Relaxed surfaces of Ni4B3 (Pnma)

Miller indices refer to the conventional cell with roughly a = 11.8 Å, b = 3.0 Å, c = 6.5 Å. A slab's termination, or an adsorbate's site, needn't be the most stable one. Unless it was free, the lattice is the bulk crystal's, which may come from another functional.

A (101) slab with C added as an adsorbate (B48CNi64), relaxed in RPBE with the first 78 atoms held:
113
Lattice="6.0344 0 0 0 13.7551 0 0 0 25.0461" pbc="T T F"
Ni 2.263 8.869 5.809
Ni 5.28 8.869 5.809
Ni 2.263 0.705 5.905
Ni 5.28 0.705 5.905
Ni 0.754 6.789 5.987
Ni 3.772 6.789 5.987
Ni 2.263 11.722 6.102
Ni 5.28 11.722 6.102
Ni 2.263 4.757 6.34
Ni 5.28 4.757 6.34
B 0.754 10.171 6.32
B 3.772 10.171 6.32
B 0.754 13.26 6.574
B 3.772 13.26 6.574
B 2.263 2.68 6.657
B 5.28 2.68 6.657
B 0.754 3.56 6.872
B 3.772 3.56 6.872
B 2.263 6.984 7.242
B 5.28 6.984 7.242
B 2.263 10.058 7.399
B 5.28 10.058 7.399
Ni 0.754 1.634 7.709
Ni 3.772 1.634 7.709
Ni 0.754 8.611 7.855
Ni 3.772 8.611 7.855
Ni 0.754 11.402 8.106
Ni 3.772 11.402 8.106
Ni 2.263 13.41 8.055
Ni 5.28 13.41 8.055
Ni 0.754 5.568 8.209
Ni 3.772 5.568 8.209
Ni 2.263 3.474 8.684
Ni 5.28 3.474 8.684
B 2.263 1.225 9.422
B 5.28 1.225 9.422
Ni 2.263 7.283 9.361
Ni 5.28 7.283 9.361
B 2.263 12.01 9.491
B 5.28 12.01 9.491
Ni 2.263 9.823 9.565
Ni 5.28 9.823 9.565
B 2.263 5.271 9.742
B 5.28 5.271 9.742
B 0.754 4.318 9.939
B 3.772 4.318 9.939
Ni 0.754 13.522 10.115
Ni 3.772 13.522 10.115
B 0.754 11.334 10.19
B 3.772 11.334 10.19
Ni 0.754 2.306 10.319
Ni 3.772 2.306 10.319
B 0.754 8.364 10.259
B 3.772 8.364 10.259
Ni 0.754 6.115 10.997
Ni 3.772 6.115 10.997
Ni 2.263 4.037 11.55
Ni 5.28 4.037 11.55
Ni 2.263 11.942 11.575
Ni 5.28 11.942 11.575
Ni 0.754 9.936 11.686
Ni 3.772 9.936 11.686
Ni 2.263 1.066 11.848
Ni 5.28 1.066 11.848
Ni 2.263 7.981 11.915
Ni 5.28 7.981 11.915
B 0.754 13.335 12.247
B 3.772 13.335 12.247
B 0.754 2.671 12.411
B 3.772 2.671 12.411
B 2.263 5.937 12.533
B 5.28 5.937 12.533
B 0.754 6.849 12.957
B 3.772 6.849 12.957
B 2.263 10.115 13.079
B 5.28 10.115 13.079
B 2.263 13.206 13.244
B 5.28 13.206 13.244
Ni 0.754 4.808 13.513
Ni 3.771 4.798 13.518
Ni 0.754 11.74 13.595
Ni 3.772 11.674 13.611
Ni 2.24 2.83 13.798
Ni 5.303 2.83 13.798
Ni 0.754 0.803 13.94
Ni 3.771 0.854 13.859
Ni 0.754 8.732 13.889
Ni 3.771 8.762 13.901
Ni 2.266 6.67 14.551
Ni 5.277 6.67 14.551
Ni 2.173 10.494 15.14
Ni 5.369 10.494 15.14
B 2.284 4.327 15.222
B 5.26 4.327 15.222
Ni 2.424 13.052 15.394
Ni 5.119 13.052 15.394
B 2.251 1.435 15.532
B 5.292 1.435 15.532
B 3.771 11.405 15.736
Ni 3.772 2.873 15.823
B 0.754 7.437 15.797
B 3.772 7.477 15.775
B 2.246 8.366 15.803
B 5.297 8.367 15.803
B 3.772 0.824 15.928
Ni 0.754 2.728 15.917
Ni 0.754 5.327 16.014
Ni 3.772 5.394 16.043
B 0.754 0.603 16.189
B 0.754 11.458 16.286
Ni 3.771 9.38 16.557
C 0.754 12.92 16.586
Ni 0.754 9.333 16.661

A (101) slab with C added as an adsorbate (B48CNi64), relaxed in RPBE with the first 78 atoms held:
113
Lattice="6.0344 0 0 0 13.7551 0 0 0 25.0461" pbc="T T F"
Ni 2.263 8.869 5.809
Ni 5.28 8.869 5.809
Ni 2.263 0.705 5.905
Ni 5.28 0.705 5.905
Ni 0.754 6.789 5.987
Ni 3.772 6.789 5.987
Ni 2.263 11.722 6.102
Ni 5.28 11.722 6.102
Ni 2.263 4.757 6.34
Ni 5.28 4.757 6.34
B 0.754 10.171 6.32
B 3.772 10.171 6.32
B 0.754 13.26 6.574
B 3.772 13.26 6.574
B 2.263 2.68 6.657
B 5.28 2.68 6.657
B 0.754 3.56 6.872
B 3.772 3.56 6.872
B 2.263 6.984 7.242
B 5.28 6.984 7.242
B 2.263 10.058 7.399
B 5.28 10.058 7.399
Ni 0.754 1.634 7.709
Ni 3.772 1.634 7.709
Ni 0.754 8.611 7.855
Ni 3.772 8.611 7.855
Ni 0.754 11.402 8.106
Ni 3.772 11.402 8.106
Ni 2.263 13.41 8.055
Ni 5.28 13.41 8.055
Ni 0.754 5.568 8.209
Ni 3.772 5.568 8.209
Ni 2.263 3.474 8.684
Ni 5.28 3.474 8.684
B 2.263 1.225 9.422
B 5.28 1.225 9.422
Ni 2.263 7.283 9.361
Ni 5.28 7.283 9.361
B 2.263 12.01 9.491
B 5.28 12.01 9.491
Ni 2.263 9.823 9.565
Ni 5.28 9.823 9.565
B 2.263 5.271 9.742
B 5.28 5.271 9.742
B 0.754 4.318 9.939
B 3.772 4.318 9.939
Ni 0.754 13.522 10.115
Ni 3.772 13.522 10.115
B 0.754 11.334 10.19
B 3.772 11.334 10.19
Ni 0.754 2.306 10.319
Ni 3.772 2.306 10.319
B 0.754 8.364 10.259
B 3.772 8.364 10.259
Ni 0.754 6.115 10.997
Ni 3.772 6.115 10.997
Ni 2.263 4.037 11.55
Ni 5.28 4.037 11.55
Ni 2.263 11.942 11.575
Ni 5.28 11.942 11.575
Ni 0.754 9.936 11.686
Ni 3.772 9.936 11.686
Ni 2.263 1.066 11.848
Ni 5.28 1.066 11.848
Ni 2.263 7.981 11.915
Ni 5.28 7.981 11.915
B 0.754 13.335 12.247
B 3.772 13.335 12.247
B 0.754 2.671 12.411
B 3.772 2.671 12.411
B 2.263 5.937 12.533
B 5.28 5.937 12.533
B 0.754 6.849 12.957
B 3.772 6.849 12.957
B 2.263 10.115 13.079
B 5.28 10.115 13.079
B 2.263 13.206 13.244
B 5.28 13.206 13.244
Ni 0.764 4.808 13.515
Ni 3.762 4.808 13.515
Ni 0.75 11.704 13.61
Ni 3.776 11.704 13.61
Ni 5.28 2.838 13.716
Ni 2.263 2.817 13.791
Ni 0.746 8.726 13.893
Ni 3.78 8.726 13.893
Ni 0.717 0.796 13.977
Ni 3.809 0.796 13.977
Ni 2.263 6.676 14.55
Ni 5.28 6.661 14.557
Ni 2.263 10.421 15.102
Ni 5.28 10.445 15.113
B 2.263 4.287 15.244
B 5.28 4.35 15.182
B 2.263 1.454 15.283
Ni 2.263 12.854 15.392
Ni 5.28 12.936 15.512
B 0.753 11.464 15.749
B 3.773 11.464 15.749
Ni 0.621 2.848 15.771
Ni 3.905 2.848 15.771
B 0.759 7.449 15.788
B 3.767 7.449 15.788
B 5.28 8.331 15.836
B 2.263 8.367 15.796
B 5.28 1.241 16.042
Ni 0.77 5.363 16.032
Ni 3.756 5.363 16.032
B 0.84 0.738 16.258
B 3.686 0.738 16.258
Ni 0.751 9.334 16.611
Ni 3.775 9.334 16.611
C 2.263 0.663 16.736
